Relaxed structures from a DFT study of gaseous GeMe3F; name: fluorotrimethylgermane

They can include metastable forms and fragments. An ion may have rearranged or come apart. Learned potentials proposed many of the starting structures.

The neutral form of GeMe3F (3 C, 1 F, 1 Ge and 9 H atoms, singlet), relaxed in ωB97X-D3(BJ):
14
pbc="F F F"
Ge 0.117 0.157 0.327
C -0.936 -1.387 0.844
H -1.318 -1.907 -0.047
H -1.791 -1.076 1.461
H -0.322 -2.091 1.424
C -0.925 1.531 -0.559
H -1.782 1.823 0.066
H -0.306 2.42 -0.745
H -1.306 1.161 -1.524
C 1.737 -0.309 -0.63
H 2.343 0.59 -0.817
H 1.492 -0.773 -1.598
H 2.337 -1.021 -0.043
F 0.66 0.882 1.839

The cation of GeMe3F (3 C, 1 F, 1 Ge and 9 H atoms, charge +1, doublet), relaxed in ωB97X-D3(BJ):
14
pbc="F F F"
Ge 0.287 -0.072 0.466
C -1.048 -1.371 0.889
H -1.472 -1.809 -0.026
H -1.835 -0.917 1.506
H -0.548 -2.164 1.472
C -0.962 1.5 -0.634
H -1.723 1.644 0.142
H -0.181 2.264 -0.729
H -1.232 0.921 -1.526
C 1.802 -0.207 -0.689
H 2.299 0.77 -0.777
H 1.508 -0.585 -1.678
H 2.499 -0.922 -0.22
F 0.608 0.948 1.803
